Relaxed surfaces of Ni5Co9Si13Y26I25 (R3)

Miller indices refer to the conventional cell with roughly a = 14.7 Å, c = 34.8 Å. A slab's termination, or an adsorbate's site, needn't be the most stable one. Unless it was free, the lattice is the bulk crystal's, which may come from another functional.

A (0001) slab (9 Co, 25 I, 5 Ni, 13 Si and 26 Y atoms, net moment 2.2 μB), relaxed in RPBE with the first 26 atoms held:
78
Lattice="14.7046 0 0 -7.3523 12.7345 0 0 0 23.2346" pbc="T T F"
Si 8.492 0.334 11.606
Co 10.755 0.957 11.605
Si 4.53 1.333 11.589
Co 6.79 1.953 11.599
Si 0.565 2.304 11.603
Co 2.804 2.942 11.605
Si 11.285 3.257 11.589
Co -1.148 3.88 11.603
Si 7.352 4.245 11.608
Co 9.618 4.904 11.599
Si 3.396 5.214 11.606
Co 5.649 5.878 11.599
Si -0.574 6.171 11.606
Ni 1.691 6.863 11.605
Si 10.17 7.187 11.606
Ni -2.254 7.839 11.605
Si 6.242 8.144 11.589
Co 8.498 8.835 11.605
Si 2.295 9.152 11.606
Co 4.566 9.801 11.603
Si -1.721 10.146 11.606
Ni 0.563 10.767 11.605
Si -5.639 11.093 11.603
Co -3.418 11.788 11.603
Si 5.074 12.071 11.603
Ni 0 0 11.913
I 10.751 0.983 7.617
I 6.782 1.962 7.611
I 2.828 2.932 7.617
I -1.143 3.907 7.613
I 9.615 4.893 7.611
I 5.66 5.88 7.611
I 8.478 8.82 7.617
I 4.54 9.792 7.613
I -3.398 11.771 7.613
I 0 0 7.669
I 1.696 6.853 7.659
I -2.265 7.839 7.659
I 0.569 10.776 7.659
Y 2.249 0.653 9.79
Y 13.014 1.621 9.79
Y 9.038 2.604 9.767
Y 5.089 3.605 9.767
Y 1.117 4.535 9.761
Y -2.837 5.522 9.771
Y 7.93 6.525 9.767
Y 3.989 7.516 9.771
Y 0 8.49 9.771
Y -3.984 9.5 9.761
Y 6.793 10.46 9.79
Y 2.867 11.435 9.761
Y -1.151 12.431 9.771
Y 9.038 2.604 13.438
Y 5.088 3.606 13.438
Y -2.838 5.524 13.431
Y 7.931 6.525 13.438
Y 3.987 7.515 13.431
Y 0 8.49 13.441
Y -1.15 12.43 13.431
Y 2.372 0.693 13.454
Y 12.919 1.708 13.454
Y 1.12 4.544 13.451
Y -3.977 9.493 13.451
Y 6.766 10.334 13.454
Y 2.857 11.433 13.451
Ni 0 0 14.487
I 10.775 0.963 15.64
I 6.781 1.959 15.594
I 2.799 2.922 15.64
I -1.119 3.879 15.639
I 9.618 4.893 15.594
I 5.658 5.883 15.594
I 1.705 6.864 15.556
I -2.261 7.826 15.556
I 8.484 8.85 15.64
I 4.552 9.826 15.639
I 0.556 10.779 15.556
I -3.433 11.764 15.639

A (0001) slab with H added as an adsorbate (9 Co, 1 H, 25 I, 5 Ni, 13 Si and 26 Y atoms, net moment 2.5 μB), relaxed in RPBE with the first 52 atoms held:
79
Lattice="14.7046 0 0 -7.3523 12.7345 0 0 0 23.2346" pbc="T T F"
I 0 0 6.42
I 10.752 0.983 6.367
I 6.782 1.962 6.361
I 2.828 2.932 6.367
I -1.143 3.907 6.364
I 9.615 4.893 6.361
I 5.66 5.88 6.361
I 1.696 6.853 6.409
I -2.265 7.839 6.409
I 8.478 8.82 6.367
I 4.54 9.792 6.364
I 0.569 10.777 6.409
I -3.398 11.771 6.364
Y 2.249 0.653 8.541
Y 13.014 1.621 8.541
Y 9.038 2.604 8.517
Y 5.089 3.605 8.517
Y 1.117 4.535 8.511
Y -2.837 5.522 8.521
Y 7.93 6.525 8.517
Y 3.989 7.516 8.521
Y 0 8.49 8.521
Y -3.984 9.5 8.511
Y 6.793 10.46 8.541
Y 2.867 11.435 8.511
Y -1.151 12.431 8.521
Si 4.53 1.333 10.339
Co 6.79 1.953 10.349
Si 11.285 3.257 10.339
Co 9.618 4.904 10.349
Co 5.649 5.878 10.349
Si 6.242 8.144 10.339
Si 8.492 0.334 10.356
Co 10.755 0.957 10.355
Si 0.565 2.304 10.353
Co 2.804 2.942 10.355
Co -1.148 3.88 10.353
Si 7.352 4.245 10.358
Si 3.396 5.214 10.356
Si -0.574 6.171 10.356
Ni 1.691 6.863 10.355
Si 10.17 7.187 10.356
Ni -2.254 7.839 10.355
Co 8.498 8.835 10.355
Si 2.295 9.152 10.356
Co 4.566 9.801 10.353
Si -1.721 10.146 10.356
Ni 0.563 10.767 10.355
Si -5.639 11.093 10.353
Co -3.418 11.788 10.353
Si 5.074 12.071 10.353
Ni 0 0 10.663
Y 2.44 0.695 12.224
Y 12.857 1.739 12.223
Y 9.03 2.6 12.182
Y 5.09 3.606 12.179
Y 1.116 4.533 12.195
Y -2.841 5.527 12.172
Y 7.931 6.52 12.185
Y 3.983 7.506 12.175
Y -0.002 8.484 12.18
Y -3.977 9.486 12.194
Y 2.854 11.424 12.195
Y -1.141 12.424 12.174
Y 6.769 10.343 12.305
Ni 0.015 0.063 13.028
I 6.771 1.954 14.334
I 9.62 4.872 14.334
I 5.658 5.873 14.337
I 1.693 6.846 14.293
I -2.257 7.816 14.296
I 0.552 10.769 14.296
H 7.153 11.925 14.258
I 10.738 0.946 14.391
I 2.798 2.917 14.389
I -1.125 3.871 14.385
I 8.511 8.784 14.394
I 4.498 9.776 14.39
I -3.407 11.736 14.388

A (0001) slab with H added as an adsorbate (9 Co, 1 H, 25 I, 5 Ni, 13 Si and 26 Y atoms, net moment 2.5 μB), relaxed in RPBE with the first 52 atoms held:
79
Lattice="14.7046 0 0 -7.3523 12.7345 0 0 0 23.2346" pbc="T T F"
I 0 0 6.42
I 10.752 0.983 6.367
I 6.782 1.962 6.361
I 2.828 2.932 6.367
I -1.143 3.907 6.364
I 9.615 4.893 6.361
I 5.66 5.88 6.361
I 1.696 6.853 6.409
I -2.265 7.839 6.409
I 8.478 8.82 6.367
I 4.54 9.792 6.364
I 0.569 10.777 6.409
I -3.398 11.771 6.364
Y 2.249 0.653 8.541
Y 13.014 1.621 8.541
Y 9.038 2.604 8.517
Y 5.089 3.605 8.517
Y 1.117 4.535 8.511
Y -2.837 5.522 8.521
Y 7.93 6.525 8.517
Y 3.989 7.516 8.521
Y 0 8.49 8.521
Y -3.984 9.5 8.511
Y 6.793 10.46 8.541
Y 2.867 11.435 8.511
Y -1.151 12.431 8.521
Si 4.53 1.333 10.339
Co 6.79 1.953 10.349
Si 11.285 3.257 10.339
Co 9.618 4.904 10.349
Co 5.649 5.878 10.349
Si 6.242 8.144 10.339
Si 8.492 0.334 10.356
Co 10.755 0.957 10.355
Si 0.565 2.304 10.353
Co 2.804 2.942 10.355
Co -1.148 3.88 10.353
Si 7.352 4.245 10.358
Si 3.396 5.214 10.356
Si -0.574 6.171 10.356
Ni 1.691 6.863 10.355
Si 10.17 7.187 10.356
Ni -2.254 7.839 10.355
Co 8.498 8.835 10.355
Si 2.295 9.152 10.356
Co 4.566 9.801 10.353
Si -1.721 10.146 10.356
Ni 0.563 10.767 10.355
Si -5.639 11.093 10.353
Co -3.418 11.788 10.353
Si 5.074 12.071 10.353
Ni 0 0 10.663
Y 9.036 2.604 12.183
Y 5.091 3.608 12.183
Y 1.119 4.545 12.195
Y -2.84 5.53 12.175
Y 7.932 6.523 12.183
Y 3.984 7.51 12.175
Y 0 8.49 12.18
Y -3.976 9.494 12.195
Y 2.858 11.431 12.194
Y -1.143 12.43 12.175
Y 2.39 0.699 12.259
Y 12.904 1.722 12.255
Y 6.764 10.314 12.256
Ni 0.003 -0.001 13.058
I 6.777 1.962 14.338
I 9.618 4.887 14.337
I 5.663 5.888 14.336
I 1.701 6.865 14.293
I -2.259 7.829 14.296
I 0.559 10.777 14.295
I 10.748 0.961 14.385
I 2.814 2.95 14.384
I -1.121 3.91 14.384
I 8.503 8.822 14.39
I 4.529 9.81 14.384
I -3.401 11.75 14.386
H -7.314 12.729 14.56

A (0001) slab with CO added as an adsorbate (1 C, 9 Co, 25 I, 5 Ni, 1 O, 13 Si and 26 Y atoms, net moment 2.1 μB), relaxed in RPBE with the first 52 atoms held:
80
Lattice="14.7046 0 0 -7.3523 12.7345 0 0 0 23.2346" pbc="T T F"
I 0 0 6.42
I 10.752 0.983 6.367
I 6.782 1.962 6.361
I 2.828 2.932 6.367
I -1.143 3.907 6.364
I 9.615 4.893 6.361
I 5.66 5.88 6.361
I 1.696 6.853 6.409
I -2.265 7.839 6.409
I 8.478 8.82 6.367
I 4.54 9.792 6.364
I 0.569 10.777 6.409
I -3.398 11.771 6.364
Y 2.249 0.653 8.541
Y 13.014 1.621 8.541
Y 9.038 2.604 8.517
Y 5.089 3.605 8.517
Y 1.117 4.535 8.511
Y -2.837 5.522 8.521
Y 7.93 6.525 8.517
Y 3.989 7.516 8.521
Y 0 8.49 8.521
Y -3.984 9.5 8.511
Y 6.793 10.46 8.541
Y 2.867 11.435 8.511
Y -1.151 12.431 8.521
Si 4.53 1.333 10.339
Co 6.79 1.953 10.349
Si 11.285 3.257 10.339
Co 9.618 4.904 10.349
Co 5.649 5.878 10.349
Si 6.242 8.144 10.339
Si 8.492 0.334 10.356
Co 10.755 0.957 10.355
Si 0.565 2.304 10.353
Co 2.804 2.942 10.355
Co -1.148 3.88 10.353
Si 7.352 4.245 10.358
Si 3.396 5.214 10.356
Si -0.574 6.171 10.356
Ni 1.691 6.863 10.355
Si 10.17 7.187 10.356
Ni -2.254 7.839 10.355
Co 8.498 8.835 10.355
Si 2.295 9.152 10.356
Co 4.566 9.801 10.353
Si -1.721 10.146 10.356
Ni 0.563 10.767 10.355
Si -5.639 11.093 10.353
Co -3.418 11.788 10.353
Si 5.074 12.071 10.353
Ni 0 0 10.663
Y 2.456 0.717 12.208
Y 12.855 1.769 12.208
Y 9.029 2.607 12.181
Y 5.096 3.612 12.181
Y 1.118 4.543 12.19
Y -2.844 5.537 12.171
Y 7.932 6.515 12.181
Y 3.979 7.503 12.171
Y 0 8.49 12.181
Y -3.978 9.495 12.19
Y 6.745 10.249 12.208
Y 2.859 11.432 12.19
Y -1.135 12.429 12.171
Ni -0.001 0.001 13.011
I 6.778 1.961 14.337
I 9.618 4.89 14.337
I 5.662 5.885 14.337
I 1.699 6.861 14.297
I -2.261 7.833 14.297
I 0.561 10.776 14.297
I 10.744 0.966 14.387
I 2.816 2.947 14.387
I -1.129 3.912 14.384
I 8.496 8.823 14.388
I 4.529 9.803 14.385
I -3.402 11.756 14.385
C -0.004 0.006 14.758
O -0.01 0.016 15.919

A (0001) slab with CO added as an adsorbate (1 C, 9 Co, 25 I, 5 Ni, 1 O, 13 Si and 26 Y atoms, net moment 2.1 μB), relaxed in RPBE with the first 52 atoms held:
80
Lattice="14.7046 0 0 -7.3523 12.7345 0 0 0 23.2346" pbc="T T F"
I 0 0 6.42
I 10.752 0.983 6.367
I 6.782 1.962 6.361
I 2.828 2.932 6.367
I -1.143 3.907 6.364
I 9.615 4.893 6.361
I 5.66 5.88 6.361
I 1.696 6.853 6.409
I -2.265 7.839 6.409
I 8.478 8.82 6.367
I 4.54 9.792 6.364
I 0.569 10.777 6.409
I -3.398 11.771 6.364
Y 2.249 0.653 8.541
Y 13.014 1.621 8.541
Y 9.038 2.604 8.517
Y 5.089 3.605 8.517
Y 1.117 4.535 8.511
Y -2.837 5.522 8.521
Y 7.93 6.525 8.517
Y 3.989 7.516 8.521
Y 0 8.49 8.521
Y -3.984 9.5 8.511
Y 6.793 10.46 8.541
Y 2.867 11.435 8.511
Y -1.151 12.431 8.521
Si 4.53 1.333 10.339
Co 6.79 1.953 10.349
Si 11.285 3.257 10.339
Co 9.618 4.904 10.349
Co 5.649 5.878 10.349
Si 6.242 8.144 10.339
Si 8.492 0.334 10.356
Co 10.755 0.957 10.355
Si 0.565 2.304 10.353
Co 2.804 2.942 10.355
Co -1.148 3.88 10.353
Si 7.352 4.245 10.358
Si 3.396 5.214 10.356
Si -0.574 6.171 10.356
Ni 1.691 6.863 10.355
Si 10.17 7.187 10.356
Ni -2.254 7.839 10.355
Co 8.498 8.835 10.355
Si 2.295 9.152 10.356
Co 4.566 9.801 10.353
Si -1.721 10.146 10.356
Ni 0.563 10.767 10.355
Si -5.639 11.093 10.353
Co -3.418 11.788 10.353
Si 5.074 12.071 10.353
Ni 0 0 10.663
Y 3.993 7.504 12.146
Y 2.33 0.68 12.207
Y 12.936 1.665 12.154
Y 9.038 2.615 12.152
Y 5.101 3.609 12.171
Y 1.133 4.555 12.18
Y -2.835 5.519 12.165
Y 7.934 6.533 12.172
Y 0.002 8.488 12.176
Y -3.961 9.486 12.181
Y 6.754 10.381 12.155
Y 2.847 11.43 12.167
Y -1.139 12.436 12.164
Ni 5.446 12.182 14.099
C 7.082 12.656 14.135
O 0.86 0.251 14.311
I 6.816 1.969 14.335
I 2.876 2.988 14.348
I -1.1 3.844 14.349
I 9.63 4.887 14.335
I 5.678 5.918 14.334
I 1.719 6.876 14.296
I -2.254 7.81 14.297
I 0.57 10.774 14.289
I -3.335 11.746 14.345
I 8.482 8.89 14.351
I 10.74 0.947 14.507
I 4.51 9.814 14.507
